Relaxed structures from a DFT study of these cases:
- an O vacancy near the interface of amorphous SiO2 on amorphous InGaZnO4 (model 2)
- an O vacancy with added H near the interface of amorphous SiO2 on amorphous InGaZnO4 (model 2)

They can include metastable forms and reference structures, such as a clean host or a free molecule. Learned potentials proposed many of the starting structures, and made any amorphous part.

A periodic cell (Ga20HIn20O149Si35Zn20, charge +1), relaxed in HSE06:
245
Lattice="11 0 0 0 11 0 0 0 26.7144" pbc="T T T"
O 7.213 1.927 0.047
In 0.013 9.056 0.046
O 3.395 9.127 0.106
Zn 9.164 1.307 0.228
In 8.606 6.156 0.442
Zn 10.784 3.686 0.727
O 6.863 7.317 0.795
O 9.792 10.615 0.942
H 7.361 4.543 1.021
O 6.662 9.878 1.112
Ga 2.571 10.592 1.118
Zn 2.684 7.604 1.234
Zn 6.093 0.809 1.336
O 9.705 7.88 1.29
O 4.06 6.357 1.7
O 4.286 0.184 1.76
O 9.548 2.535 1.818
Zn 2.444 2.607 1.767
O 1.43 9.239 1.814
O 1.119 4.117 2.096
O 1.676 0.918 2.165
O 9.322 5.456 2.28
In 8.45 9.367 2.264
Zn 10.62 0.812 2.445
In 7.907 3.574 2.573
In 5.797 6.767 2.624
Zn 10.773 6.779 2.557
O 3.744 3.465 2.805
O 1.595 6.934 2.969
O 6.612 1.951 3.129
In 2.929 5.311 3.183
Ga 4.607 10.378 3.416
O 7.54 7.729 3.485
O 8.972 10.909 3.518
O 6.819 5.172 3.692
Ga 1.723 8.7 3.661
O 3.603 8.869 3.706
In 0.086 3.702 3.846
O 6.382 10.268 3.854
Zn 4.824 2.461 4.019
Ga 8.553 6.058 3.972
O 0.188 1.721 4.224
Zn 1.942 0.902 4.33
Ga 7.385 0.743 4.431
O 9.164 4.137 4.448
O 4.492 6.362 4.416
O 3.905 0.709 4.503
O 10.106 6.871 4.543
O 0.969 10.095 4.635
O 1.597 4.719 5.062
Zn 10.113 0.197 5.155
Zn 6.92 8.759 5.17
Ga 5.749 5.234 5.366
O 4.569 3.745 5.528
Ga 3.764 7.79 5.484
O 8.635 1.447 5.618
O 1.85 7.873 5.563
O 5.062 9.069 6.024
Ga 2.794 3.704 6.147
O 6.694 6.8 6.142
O 8.348 9.665 6.139
O 6.194 1.071 6.218
In 0.301 6.438 6.19
O 2.361 1.896 6.262
In 9.046 3.32 6.449
O 7.045 4.292 6.441
In 4.362 0.118 6.526
Ga 1.128 9.569 6.488
O 0.02 0.061 6.919
O 4.014 6.712 7.036
O 9.567 5.374 7.127
Zn 7.896 0.446 7.289
Zn 6.202 2.746 7.326
O 2.726 9.979 7.286
Ga 0.915 1.571 7.425
O 10.902 3.095 7.411
Ga 7.76 5.859 7.356
Zn 5.587 7.792 7.54
O 10.908 8.402 7.465
Ga 9.079 8.903 7.613
O 2.867 4.186 7.899
O 8.08 2.318 8.151
O 1.084 6.142 8.192
Ga 2.994 6.027 8.384
O 8.23 7.462 8.367
O 4.466 0.662 8.603
Zn 10.968 4.575 8.68
O 8.389 10.178 8.814
Zn 3.363 2.577 8.896
O 5.433 3.118 9.043
O 1.683 1.523 9.092
O 7.189 5.328 9.089
O 5.435 8.78 9.107
In 3.566 9.765 9.197
Ga 0.672 7.885 9.262
O 2.58 7.795 9.54
O 4.185 5.82 9.829
Ga 8.614 2.728 9.851
Ga 5.664 4.708 9.946
Ga 8.709 6.242 9.853
O 0.51 9.632 10.064
Zn 9.83 10.614 10.078
O 9.98 1.55 10.192
O 9.484 4.429 10.158
O 10.322 7.135 10.242
In 7.048 9.017 10.335
In 5.294 1.383 10.444
Ga 0.712 2.016 10.548
O 3.717 2.679 10.87
O 1.043 3.825 10.894
O 7.364 2.176 11.132
O 3.484 10.602 11.087
Ga 3.705 7.105 11.17
O 7.867 7.18 11.216
O 6.095 10.674 11.344
O 8.717 9.779 11.564
Ga 2.739 3.92 11.701
O 5.926 4.789 11.77
In 1.565 10.13 11.778
Zn 10.558 4.672 11.95
O 5.283 7.89 11.941
O 0.927 1.123 12.128
O 3.007 5.685 12.263
In 9.637 7.981 12.294
O 2.684 8.279 12.277
In 7.62 0.43 12.497
Zn 6.89 3.408 12.699
O 10.749 6.325 12.833
In 6.677 6.449 12.815
In 4.382 9.671 12.784
Zn 1.458 7.021 13.143
O 0.275 9.085 13.308
O 6.189 1.847 13.542
O 2.605 3.416 13.467
O 10.316 3.445 13.634
O 8.059 4.725 13.57
O 2.411 10.479 13.834
O 8.958 0.708 13.926
In 0.951 2.117 13.918
O 8.144 7.602 13.881
O 5.572 10.495 14.23
In 3.485 5.057 14.296
O 5.281 6.189 14.476
Si 1.104 9.843 14.512
Si 9.146 4.073 14.6
Si 5.608 1.003 14.811
O 2.149 6.471 15.008
O 0.141 0.043 15.065
Si 9.501 10.982 15.226
O 4.157 1.558 15.283
Si 8.143 8.107 15.417
O 8.925 9.502 15.424
O 8.287 3.025 15.495
O 3.994 8.176 15.689
O 1.631 2.452 15.763
O 9.827 5.006 15.751
Si 5.282 7.199 15.779
O 1.412 8.867 15.756
O 6.58 8.116 15.868
Si 2.471 7.694 16.026
O 6.584 1.162 16.112
Si 3.145 2.399 16.195
O 3.838 3.978 16.241
O 8.867 7.226 16.544
O 9.167 0.799 16.574
Si 7.966 1.872 16.572
O 5.081 6.19 17.03
Si 9.367 5.802 17.077
Si 4.621 4.724 17.508
O 2.414 7.279 17.571
O 3.141 1.904 17.72
O 8.188 5.079 17.918
O 5.884 3.869 17.952
O 7.952 2.453 18.09
O 10.56 6.032 18.138
O 0.688 0.808 18.478
Si 7.37 3.87 18.588
O 3.642 4.798 18.763
Si 2.023 1.704 18.857
Si 2.453 7.807 19.091
O 2.755 9.385 19.148
O 9.899 9.69 19.145
O 1.466 3.124 19.373
Si 10.797 10.997 19.569
Si 10.797 6.424 19.687
O 1.054 7.419 19.775
O 2.893 0.913 19.986
O 3.573 7.069 19.979
O 7.328 4.035 20.21
Si 3.742 5.493 20.225
O 9.584 7.296 20.329
O 9.769 0.943 20.427
Si 9.259 8.875 20.426
Si 2.489 10.403 20.385
O 0.056 5.055 20.526
O 0.908 10.462 20.634
Si 1.241 3.965 20.727
O 7.647 9.025 20.667
O 5.183 5.359 20.896
O 2.592 4.785 21.11
Si 6.339 4.403 21.444
O 9.827 9.709 21.742
O 3.215 9.86 21.695
Si 9.403 0.301 21.883
O 0.926 2.864 21.866
O 5.665 3.057 22.012
Si 7.26 9.599 22.152
O 7.831 0.138 22.273
O 5.688 9.617 22.421
O 4.394 0.913 22.734
O 7.015 5.204 22.694
Si 4.286 10.313 22.791
O 10.111 1.238 22.988
Si 0.371 2.234 23.227
Si 4.997 2.287 23.248
O 7.948 8.606 23.241
O 9.421 5.23 23.562
O 3.842 3.19 23.985
Si 7.887 5.285 24.035
O 1.422 1.373 24.112
O 0.037 3.453 24.207
O 0.935 5.903 24.3
O 3.78 9.881 24.255
O 6.132 1.996 24.373
Si 10.656 4.958 24.568
Si 8.618 8.233 24.642
O 3.204 7.366 24.793
O 10.172 8.34 24.949
O 7.956 6.678 24.951
O 7.41 4.153 25.121
Si 2.071 6.353 25.371
Si 3.915 8.72 25.361
Si 3.583 3.535 25.548
O 5.496 8.483 25.589
Si 1.325 1.378 25.734
Si 6.49 2.9 25.664
O 2.849 4.946 25.774
O 7.939 9.105 25.82
O 10.133 5.018 26.128
O 2.605 2.378 26.268
O 5.055 3.44 26.265
O 1.521 10.87 26.266
O 10.976 2.006 26.35
O 1.343 7.095 26.605
Si 6.635 8.72 26.682

A periodic cell (Ga20HIn20O149Si35Zn20, net moment 1 μB), relaxed in HSE06:
245
Lattice="11 0 0 0 11 0 0 0 26.7144" pbc="T T T"
O 7.211 1.922 0.024
In 0.004 9.046 0.043
O 3.391 9.122 0.095
Zn 9.161 1.301 0.219
In 8.591 6.137 0.457
Zn 10.783 3.682 0.728
O 6.854 7.32 0.782
O 9.791 10.61 0.929
H 7.391 4.546 0.982
O 6.663 9.884 1.099
Ga 2.568 10.591 1.111
Zn 2.673 7.601 1.235
Zn 6.096 0.813 1.343
O 9.696 7.868 1.276
O 4.282 0.181 1.746
O 4.053 6.358 1.694
O 9.536 2.528 1.794
Zn 2.44 2.606 1.784
O 1.427 9.236 1.802
O 1.117 4.11 2.091
O 1.666 0.917 2.15
O 9.321 5.451 2.293
In 8.45 9.367 2.266
Zn 10.612 0.821 2.442
In 7.918 3.579 2.586
In 5.783 6.788 2.629
Zn 10.757 6.79 2.575
O 3.763 3.469 2.785
O 1.588 6.936 2.966
O 6.615 1.95 3.113
In 2.931 5.31 3.185
Ga 4.604 10.378 3.406
O 7.535 7.734 3.482
O 8.974 10.918 3.51
O 6.809 5.171 3.681
Ga 1.72 8.701 3.658
O 3.602 8.867 3.695
O 6.38 10.271 3.847
In 0.098 3.72 3.867
Zn 4.828 2.463 4.008
Ga 8.543 6.064 3.984
O 0.189 1.728 4.22
Zn 1.939 0.901 4.323
Ga 7.385 0.746 4.422
O 4.489 6.36 4.424
O 3.9 0.713 4.489
O 9.157 4.14 4.455
O 10.094 6.888 4.552
O 0.966 10.099 4.632
O 1.619 4.725 5.071
Zn 10.117 0.204 5.152
Zn 6.914 8.761 5.167
Ga 5.754 5.23 5.361
O 4.584 3.732 5.533
Ga 3.762 7.788 5.487
O 8.633 1.445 5.617
O 1.852 7.882 5.563
O 5.057 9.072 6.026
Ga 2.808 3.696 6.149
O 6.695 6.801 6.146
O 8.341 9.665 6.143
O 6.189 1.07 6.218
In 0.313 6.429 6.186
O 2.373 1.885 6.275
O 7.045 4.295 6.45
In 4.348 0.128 6.52
In 9.046 3.318 6.451
Ga 1.126 9.567 6.487
O 0.017 0.059 6.922
O 4.011 6.719 7.05
O 9.566 5.372 7.157
Zn 7.887 0.443 7.281
Zn 6.193 2.746 7.323
O 2.72 9.982 7.293
Ga 0.919 1.565 7.43
O 10.901 3.086 7.422
Ga 7.755 5.859 7.366
Zn 5.586 7.799 7.541
O 10.912 8.4 7.476
Ga 9.084 8.9 7.608
O 2.876 4.176 7.905
O 8.078 2.315 8.154
O 1.092 6.146 8.216
Ga 2.998 6.012 8.39
O 8.226 7.47 8.383
O 4.465 0.662 8.609
Zn 10.954 4.585 8.666
O 8.398 10.18 8.815
Zn 3.368 2.564 8.898
O 1.681 1.516 9.103
O 5.442 3.11 9.056
O 7.186 5.333 9.104
O 5.437 8.778 9.118
In 3.567 9.765 9.197
Ga 0.679 7.879 9.267
O 2.591 7.797 9.568
Ga 8.615 2.732 9.848
O 4.178 5.805 9.845
Ga 8.712 6.243 9.858
Ga 5.663 4.702 9.954
O 0.526 9.63 10.073
Zn 9.853 10.614 10.06
O 9.976 1.551 10.209
O 9.483 4.432 10.173
O 10.325 7.14 10.259
In 7.077 9.025 10.309
In 5.292 1.369 10.45
Ga 0.71 2.02 10.552
O 3.718 2.675 10.879
O 1.044 3.82 10.92
O 7.372 2.178 11.141
O 3.497 10.61 11.095
Ga 3.696 7.112 11.169
O 7.871 7.185 11.225
O 6.113 10.663 11.361
O 8.743 9.786 11.562
Ga 2.745 3.923 11.703
O 5.918 4.785 11.787
In 1.578 10.133 11.788
Zn 10.558 4.679 11.95
O 5.274 7.873 11.957
O 0.923 1.121 12.133
O 2.996 5.692 12.27
In 9.644 7.982 12.292
O 2.688 8.289 12.3
In 7.662 0.442 12.471
Zn 6.884 3.402 12.705
In 6.677 6.451 12.813
In 4.409 9.673 12.773
O 10.745 6.323 12.855
Zn 1.454 7.03 13.146
O 0.276 9.083 13.329
O 6.205 1.829 13.549
O 2.621 3.419 13.476
O 10.317 3.439 13.644
O 8.054 4.719 13.585
O 2.403 10.502 13.848
O 8.953 0.707 13.948
In 0.964 2.119 13.913
O 8.143 7.603 13.891
In 3.492 5.071 14.288
O 5.549 10.48 14.265
O 5.289 6.191 14.495
Si 1.105 9.85 14.524
Si 9.148 4.066 14.605
Si 5.612 0.994 14.815
O 2.153 6.476 15.017
O 0.138 0.04 15.091
Si 9.501 10.98 15.242
O 4.168 1.575 15.285
Si 8.146 8.105 15.425
O 8.923 9.501 15.446
O 8.291 3.023 15.511
O 4.001 8.176 15.717
O 1.631 2.454 15.766
O 9.832 4.999 15.757
Si 5.288 7.199 15.795
O 1.423 8.876 15.771
O 6.587 8.113 15.893
Si 2.474 7.696 16.034
O 6.582 1.157 16.125
Si 3.148 2.408 16.191
O 3.835 3.988 16.247
O 8.877 7.224 16.55
O 9.165 0.794 16.593
Si 7.964 1.867 16.58
Si 9.369 5.797 17.078
O 5.089 6.192 17.05
Si 4.619 4.726 17.512
O 2.406 7.271 17.578
O 3.142 1.906 17.718
O 8.184 5.077 17.916
O 5.878 3.866 17.96
O 7.948 2.45 18.099
O 10.559 6.022 18.144
O 0.684 0.811 18.473
Si 7.367 3.869 18.588
Si 2.021 1.707 18.849
O 3.637 4.798 18.767
Si 2.445 7.804 19.095
O 2.748 9.383 19.148
O 9.899 9.686 19.139
O 1.464 3.128 19.366
Si 10.792 10.998 19.561
Si 10.793 6.42 19.691
O 1.046 7.42 19.782
O 2.888 0.913 19.979
O 3.563 7.068 19.987
O 7.331 4.04 20.208
Si 3.738 5.491 20.228
O 9.578 7.294 20.326
O 9.76 0.94 20.417
Si 9.256 8.874 20.421
Si 2.483 10.405 20.382
O 0.055 5.053 20.531
O 0.901 10.465 20.629
Si 1.239 3.959 20.725
O 7.644 9.026 20.656
O 5.182 5.362 20.892
O 2.591 4.779 21.111
Si 6.339 4.405 21.441
O 9.824 9.709 21.734
O 3.205 9.86 21.692
Si 9.397 0.3 21.876
O 0.923 2.849 21.851
O 5.664 3.057 21.999
Si 7.255 9.595 22.144
O 7.824 0.136 22.261
O 5.68 9.616 22.398
O 4.392 0.914 22.711
O 7.018 5.21 22.681
Si 4.282 10.315 22.784
O 10.104 1.237 22.977
Si 0.367 2.232 23.221
Si 4.993 2.287 23.236
O 7.942 8.603 23.227
O 9.423 5.24 23.549
O 3.839 3.192 23.965
Si 7.889 5.287 24.025
O 1.42 1.371 24.097
O 0.03 3.459 24.183
O 3.782 9.887 24.247
O 0.937 5.902 24.284
O 6.127 1.988 24.356
Si 10.655 4.962 24.562
Si 8.611 8.228 24.635
O 3.203 7.373 24.769
O 7.943 6.677 24.935
O 10.166 8.337 24.929
O 7.413 4.139 25.088
Si 2.075 6.357 25.356
Si 3.915 8.72 25.354
Si 3.584 3.537 25.533
Si 6.492 2.894 25.648
O 5.496 8.489 25.574
Si 1.328 1.38 25.725
O 2.858 4.952 25.749
O 7.932 9.109 25.802
O 10.13 5.016 26.116
O 2.607 2.382 26.244
O 5.06 3.446 26.239
O 1.531 10.873 26.25
O 10.975 2.009 26.327
O 1.346 7.096 26.587
Si 6.633 8.723 26.675

A periodic cell (Ga20In20O150Si35Zn20), relaxed in r2SCAN:
245
Lattice="11 0 0 0 11 0 0 0 26.7144" pbc="T T T"
O 3.071 9.179 0.013
O 7.282 2.113 0.116
Zn 9.223 1.667 0.257
In 9.055 6.602 0.312
In 10.854 9.449 0.269
O 0.314 6.163 0.686
O 7.085 7.419 0.771
Zn 10.837 4.01 0.858
O 9.595 10.925 0.978
O 6.566 9.94 1.096
Ga 2.514 10.701 1.145
Zn 6.115 0.911 1.367
Zn 2.75 7.765 1.389
O 4.09 6.43 1.625
O 9.747 8.22 1.594
O 4.258 0.233 1.709
Zn 2.518 2.63 1.899
O 9.655 2.725 1.923
O 1.393 9.349 1.88
O 1.621 1.003 2.211
O 1.247 4.144 2.247
O 9.068 5.525 2.151
In 8.267 9.524 2.424
Zn 10.545 0.979 2.556
In 5.851 6.802 2.559
Zn 10.838 6.881 2.617
O 3.915 3.544 2.734
In 8.01 3.579 2.833
O 1.699 7.036 3.02
O 6.619 1.975 3.151
In 2.984 5.355 3.171
Ga 4.62 10.431 3.378
O 8.974 0.057 3.604
O 7.495 7.792 3.562
O 6.807 5.193 3.683
Ga 1.704 8.785 3.74
O 3.599 8.937 3.681
O 6.411 10.309 3.832
Ga 8.552 6.175 3.924
Zn 4.856 2.526 4.039
In 0.175 3.784 3.99
Zn 1.948 0.947 4.363
O 0.207 1.787 4.356
O 4.516 6.415 4.4
O 3.915 0.771 4.466
Ga 7.361 0.813 4.532
O 9.217 4.272 4.516
O 10.156 6.904 4.508
O 0.953 10.18 4.704
Zn 10.105 0.257 5.239
O 1.675 4.804 5.168
Zn 6.882 8.796 5.236
Ga 5.757 5.292 5.374
Ga 3.766 7.82 5.472
O 4.607 3.764 5.58
O 1.859 7.943 5.606
O 8.652 1.552 5.687
O 5.035 9.122 6.04
O 6.205 1.105 6.21
Ga 2.838 3.734 6.212
In 0.317 6.449 6.225
O 6.689 6.869 6.184
O 8.343 9.724 6.151
O 2.43 1.9 6.327
In 4.324 0.191 6.517
In 9.101 3.413 6.536
O 7.062 4.354 6.452
Ga 1.111 9.604 6.543
O 10.989 0.091 7.01
O 4.028 6.708 7.018
O 9.577 5.452 7.222
Zn 7.92 0.52 7.34
Zn 6.206 2.805 7.305
O 2.706 10.042 7.32
Ga 7.76 5.923 7.385
Ga 0.945 1.585 7.462
O 10.972 3.143 7.495
O 10.901 8.413 7.494
Zn 5.562 7.827 7.56
Ga 9.079 8.949 7.625
O 2.874 4.187 7.98
O 8.087 2.374 8.185
O 1.129 6.174 8.251
Ga 3.036 6.044 8.397
O 8.214 7.539 8.449
O 4.51 0.684 8.607
Zn 0.163 4.549 8.832
O 8.404 10.24 8.831
Zn 3.417 2.548 8.9
O 5.464 3.124 9.048
O 1.736 1.481 9.123
O 7.24 5.328 9.117
O 5.432 8.785 9.137
In 3.575 9.807 9.204
Ga 0.713 7.889 9.273
O 2.635 7.819 9.565
O 4.252 5.845 9.819
Ga 8.646 2.758 9.874
Ga 8.778 6.228 9.855
Ga 5.705 4.708 9.953
O 0.567 9.645 10.058
Zn 9.889 10.62 10.055
O 10.001 1.556 10.21
O 9.523 4.434 10.223
O 10.384 7.129 10.282
In 7.112 8.981 10.302
In 5.337 1.366 10.464
Ga 0.741 2.011 10.545
O 1.068 3.852 10.819
O 3.739 2.664 10.882
O 7.395 2.173 11.146
Ga 3.76 7.136 11.142
O 3.541 10.656 11.108
O 7.931 7.15 11.237
O 6.152 10.637 11.366
O 8.798 9.766 11.554
Ga 2.766 3.94 11.655
O 5.902 4.766 11.797
In 1.618 10.139 11.787
O 5.345 7.873 11.937
Zn 10.581 4.673 11.96
O 0.944 1.121 12.126
O 3.026 5.707 12.222
In 9.695 7.965 12.301
O 2.746 8.298 12.293
In 7.716 0.42 12.46
Zn 6.883 3.383 12.694
In 6.727 6.429 12.809
In 4.47 9.675 12.762
O 10.8 6.298 12.887
Zn 1.512 7.017 13.104
O 0.323 9.081 13.326
O 2.601 3.43 13.428
O 6.232 1.803 13.535
O 8.074 4.706 13.537
O 10.334 3.413 13.604
O 9.024 0.711 13.929
In 0.984 2.095 13.917
O 8.195 7.58 13.9
O 2.453 10.507 13.853
In 3.549 5.055 14.232
O 5.624 10.438 14.273
O 5.338 6.189 14.481
Si 1.159 9.84 14.526
Si 9.161 4.044 14.559
Si 5.648 0.962 14.802
O 2.202 6.457 14.978
O 0.194 0.034 15.097
O 4.185 1.521 15.246
Si 9.555 10.972 15.227
Si 8.193 8.095 15.429
O 8.967 9.497 15.438
O 8.296 3.007 15.467
O 9.844 4.985 15.701
O 4.039 8.171 15.709
O 1.666 2.455 15.765
Si 5.329 7.194 15.787
O 1.46 8.856 15.771
O 6.633 8.101 15.903
Si 2.514 7.667 16.008
O 6.609 1.136 16.117
Si 3.194 2.386 16.156
O 3.912 3.952 16.172
Si 7.996 1.851 16.548
O 9.212 0.793 16.574
O 8.933 7.22 16.559
Si 9.41 5.768 17.038
O 5.116 6.176 17.037
Si 4.641 4.699 17.465
O 2.437 7.21 17.546
O 3.21 1.899 17.692
O 8.226 5.061 17.898
O 5.898 3.858 17.962
O 7.983 2.432 18.063
O 10.65 5.94 18.059
O 0.765 0.715 18.354
Si 7.402 3.845 18.56
O 3.572 4.735 18.656
Si 2.064 1.643 18.791
O 9.932 9.612 18.986
Si 2.486 7.73 19.066
O 2.834 9.302 19.117
O 1.436 3.026 19.333
Si 10.845 10.91 19.428
Si 10.825 6.347 19.611
O 1.077 7.352 19.754
O 2.926 0.852 19.935
O 3.593 6.97 19.959
Si 3.708 5.377 20.14
O 7.383 3.945 20.184
O 9.567 7.21 20.168
O 9.828 0.869 20.291
Si 9.261 8.791 20.254
Si 2.527 10.338 20.331
O 0.033 4.983 20.474
O 7.649 8.959 20.513
O 0.937 10.367 20.516
Si 1.208 3.88 20.678
O 5.15 5.135 20.753
O 2.562 4.699 21.05
Si 6.34 4.282 21.38
O 9.855 9.599 21.564
Si 9.45 0.188 21.728
O 3.218 9.81 21.672
O 0.902 2.814 21.845
O 5.759 2.927 22.035
Si 7.293 9.544 22.006
O 7.862 0.086 22.085
O 5.724 9.535 22.323
O 6.931 5.218 22.552
O 4.431 0.817 22.755
Si 4.328 10.215 22.754
O 10.223 0.979 22.886
O 8.068 8.606 23.085
Si 0.261 2.186 23.172
Si 5.061 2.182 23.276
O 9.265 5.479 23.562
O 3.911 3.12 23.985
O 10.483 3.338 23.952
Si 7.697 5.37 23.95
O 1.381 1.587 24.171
O 3.851 9.72 24.205
O 6.145 1.866 24.448
O 0.777 5.63 24.458
Si 10.358 4.82 24.55
Si 8.289 8.191 24.611
O 7.463 6.755 24.767
O 2.945 7.331 24.811
O 7.271 4.161 24.956
Si 2.002 6.148 25.365
O 9.718 7.998 25.381
Si 3.761 8.64 25.393
O 7.522 9.284 25.525
Si 6.508 2.907 25.645
Si 3.648 3.454 25.555
O 2.897 4.863 25.745
Si 1.294 1.549 25.794
O 5.234 8.247 25.889
O 9.711 4.784 26.036
O 1.362 0.023 26.319
O 2.693 2.333 26.306
O 5.092 3.43 26.29
O 0.037 2.338 26.39
O 1.366 6.929 26.712
Si 6.534 8.751 26.696
